Relaxed crystal structures

Ba4SrAu2O8 (I4/mmm), relaxed in r2SCAN:
{"group": "I4/mmm", "cell": {"a": 8.557, "c": 6.989}, "sites": [["Ba", "8h", 0.2773, 0.2773, 0], ["Sr", "2a", 0, 0, 0], ["Au", "4d", 0, 0.5, 0.25], ["O", "16n", 0, 0.2612, 0.231]]}

BaSrAu4O8 (I-4), relaxed in r2SCAN:
{"group": "I-4", "cell": {"a": 6.339, "c": 10.245}, "sites": [["Ba", "2b", 0, 0, 0.5], ["Sr", "2c", 0, 0.5, 0.25], ["Au", "8g", 0.0059, 0.7519, 0.8748], ["O", "8g", 0.2759, 0.8615, 0.9513], ["O", "8g", 0.7296, 0.6613, 0.7954]]}
